Relaxed structures from a DFT study of these cases:
- solid W(C9H12)(CO)3 (C9H12 has SMILES [CH2-]CCC[c-]1cccc1); molecular crystal, 4 formula units per primitive cell
- gaseous W(C9H12)(CO)3 (C9H12 has SMILES [CH2-]CCC[c-]1cccc1); 4 formula units per primitive cell

They can include metastable forms, forms that only their symmetry keeps from distorting, and reference structures, such as a clean host or a free molecule. Many lattices were held, and may come from another functional.

The crystal (W(C9H12)(CO)3), relaxed in rev-vdW-DF2 with the lattice free:
{"group": "P2_1/c", "cell": {"a": 11.28, "b": 8.042, "c": 12.958, "beta": 107.21}, "sites": [["C", "4e", 0.0683, 0.2228, 0.6261], ["C", "4e", 0.1211, 0.5359, 0.6159], ["C", "4e", 0.1318, 0.0786, 0.699], ["C", "4e", 0.1521, 0.1366, 0.1182], ["C", "4e", 0.1915, 0.1279, 0.8169], ["C", "4e", 0.2205, 0.63, 0.5982], ["C", "4e", 0.2225, 0.0024, 0.3827], ["C", "4e", 0.2731, 0.1473, 0.1019], ["C", "4e", 0.3136, 0.5169, 0.5874], ["C", "4e", 0.314, 0.2218, 0.8387], ["C", "4e", 0.366, 0.7064, 0.8357], ["C", "4e", 0.4769, 0.0532, 0.34], ["H", "4e", 0.0081, 0.7276, 0.3456], ["H", "4e", 0.0246, 0.1745, 0.5438], ["H", "4e", 0.0351, 0.5856, 0.6253], ["H", "4e", 0.0614, 0.5189, 0.1941], ["H", "4e", 0.1242, 0.199, 0.8468], ["H", "4e", 0.2032, 0.0227, 0.6669], ["H", "4e", 0.2108, 0.0126, 0.8659], ["H", "4e", 0.2245, 0.7354, 0.0924], ["H", "4e", 0.3227, 0.238, 0.5979], ["H", "4e", 0.3613, 0.2272, 0.9258], ["H", "4e", 0.3757, 0.154, 0.8014], ["H", "4e", 0.4004, 0.55, 0.572], ["O", "4e", 0.1718, 0.0048, 0.4498], ["O", "4e", 0.4101, 0.671, 0.3799], ["O", "4e", 0.4177, 0.5806, 0.1173], ["W", "4e", 0.3011, 0.0078, 0.2657]]}

A free molecule (12 C, 12 H, 3 O and 1 W atoms), relaxed in rev-vdW-DF2:
28
pbc="F F F"
H -1.6 -2.262 0.648
H -1.706 -2.074 2.399
H 0.615 -0.997 2.368
H 0.531 -2.711 1.965
H -2.917 -0.25 1.341
H -1.524 0.385 2.226
H 0.62 -2.192 -0.479
H 2.077 -1.746 0.416
H -0.898 1.025 -3.197
H -0.471 3.22 -1.68
H -1.579 -1.005 -1.543
H -0.954 2.573 0.899
O 2.606 0.951 1.89
O 3.037 2.675 -1.707
O 2.477 -1.186 -2.682
C 1.981 0.83 0.908
C 2.231 1.915 -1.332
C 1.906 -0.494 -1.931
C -1.259 -1.634 1.492
C 0.266 -1.703 1.592
C -1.812 -0.212 1.343
C 1.017 -1.497 0.279
C -0.993 1.083 -2.116
C -0.771 2.241 -1.314
C -1.338 0.011 -1.24
C -1.021 1.9 0.046
C -1.372 0.518 0.111
W 0.851 0.634 -0.701
